Relaxed structures: Pm-3m NiAl(110) on P4/mmm FePt(001)

2 cells of NiAl(110) on 3 of FePt(001), with [001] along [100]; the film is strained by +1.2% and −4.5% in the plane and +2.0% along its normal. The learned potential PET-MAD placed the film on the substrate, for up to three pairs of terminations. DFT then relaxed up to 6 Å on each side of the interface, with the rest of the substrate held and the rest of the film rigid, and the same atoms of each slab alone.

The interface (12 Al, 12 Fe, 12 Ni and 12 Pt atoms), relaxed in r2SCAN+rVV10:
48
Lattice="2.7272 0 0 0 8.1816 0 0 0 40.32" pbc="T T F"
Pt 1.364 1.364 7.453
Pt 1.364 4.091 7.453
Pt 1.364 6.818 7.453
Fe 0 0 9.307
Fe 0 2.727 9.307
Fe 0 5.454 9.307
Pt 1.364 1.364 11.162
Pt 1.364 4.091 11.162
Pt 1.364 6.818 11.162
Fe 0 0 13.017
Fe 0 2.727 13.017
Fe 0 5.454 13.017
Pt 1.364 1.364 14.871
Pt 1.364 4.091 14.871
Pt 1.364 6.818 14.871
Fe 0 2.658 16.689
Fe 0 5.526 16.69
Fe 0 8.179 16.735
Pt 1.364 4.091 18.417
Pt 1.364 1.363 18.613
Pt 1.364 6.818 18.618
Fe 0.001 2.827 20.339
Fe 0 5.351 20.342
Fe 0 0.005 20.401
Al 1.363 4.082 22.314
Ni 2.727 1.983 22.559
Ni 0 6.178 22.566
Al 1.363 8.17 22.55
Ni 2.727 4.081 24.42
Al 1.363 2.047 24.578
Al 1.363 6.116 24.582
Ni 2.727 8.173 24.572
Ni 2.727 2.041 26.637
Al 1.363 4.085 26.564
Ni 2.727 6.131 26.64
Al 1.363 8.176 26.626
Al 1.363 2.039 28.671
Ni 0 4.084 28.681
Al 1.363 6.13 28.671
Ni 0 8.175 28.681
Ni 2.726 2.038 30.691
Al 1.363 4.084 30.739
Ni 2.726 6.129 30.691
Al 1.363 8.175 30.739
Ni 2.727 4.087 32.707
Ni 2.727 8.177 32.707
Al 1.363 2.043 32.849
Al 1.363 6.133 32.849

The strained slab of Pm-3m NiAl(110) alone (12 Al and 12 Ni atoms), relaxed in r2SCAN+rVV10:
24
Lattice="2.7272 0 0 0 8.1816 0 0 0 24" pbc="T T F"
Al 1.364 4.088 6.755
Al 1.364 8.179 6.755
Ni 0.001 2.043 6.958
Ni 0.001 6.134 6.958
Al 1.364 2.043 8.918
Ni 0.001 4.088 8.906
Al 1.364 6.134 8.918
Ni 0.001 8.179 8.906
Ni 0.001 2.044 10.965
Al 1.364 4.089 10.969
Ni 0.001 6.135 10.965
Al 1.364 8.18 10.969
Al 1.364 2.044 13.021
Ni 0.001 4.089 13.031
Al 1.364 6.135 13.021
Ni 0.001 8.18 13.031
Ni 2.727 2.043 15.041
Ni 2.727 6.134 15.041
Al 1.364 4.089 15.089
Al 1.364 8.18 15.089
Ni 0 0.001 17.057
Ni 0 4.092 17.057
Al 1.364 2.048 17.199
Al 1.364 6.138 17.199

The interface (12 Al, 12 Fe, 12 Ni and 12 Pt atoms), relaxed in r2SCAN+rVV10:
48
Lattice="2.7272 0 0 0 8.1816 0 0 0 40.32" pbc="T T F"
Fe 0 0 7.398
Fe 0 2.727 7.398
Fe 0 5.454 7.398
Pt 1.364 1.364 9.252
Pt 1.364 4.091 9.252
Pt 1.364 6.818 9.252
Fe 0 0 11.107
Fe 0 2.727 11.107
Fe 0 5.454 11.107
Pt 1.364 1.364 12.961
Pt 1.364 4.091 12.961
Pt 1.364 6.818 12.961
Fe 0 0 14.816
Fe 0 2.727 14.816
Fe 0 5.454 14.816
Pt 1.364 1.371 16.672
Pt 1.363 4.09 16.664
Pt 1.363 6.81 16.673
Fe 0 0.003 18.486
Fe 0 2.765 18.535
Fe 0 5.409 18.53
Pt 1.364 1.343 20.318
Pt 1.364 6.835 20.304
Pt 1.363 4.092 20.398
Al 0.001 2.08 22.336
Al 0.001 5.971 22.285
Ni 1.364 8.126 22.612
Ni 1.365 4.028 22.895
Ni 1.365 1.965 24.504
Ni 1.365 6.104 24.474
Al 0.001 8.124 24.597
Al 0.001 4.036 24.788
Al 0.001 6.091 26.646
Al 0.001 1.975 26.656
Ni 1.365 8.124 26.669
Ni 1.365 4.033 26.793
Ni 1.365 1.987 28.762
Al 0.001 4.033 28.753
Ni 1.365 6.078 28.762
Al 0.001 8.124 28.753
Al 0 1.987 30.82
Ni 1.364 4.032 30.772
Al 0 6.078 30.82
Ni 1.364 8.123 30.772
Ni 1.364 1.99 32.788
Ni 1.364 6.08 32.788
Al 0 4.037 32.931
Al 0 8.127 32.931
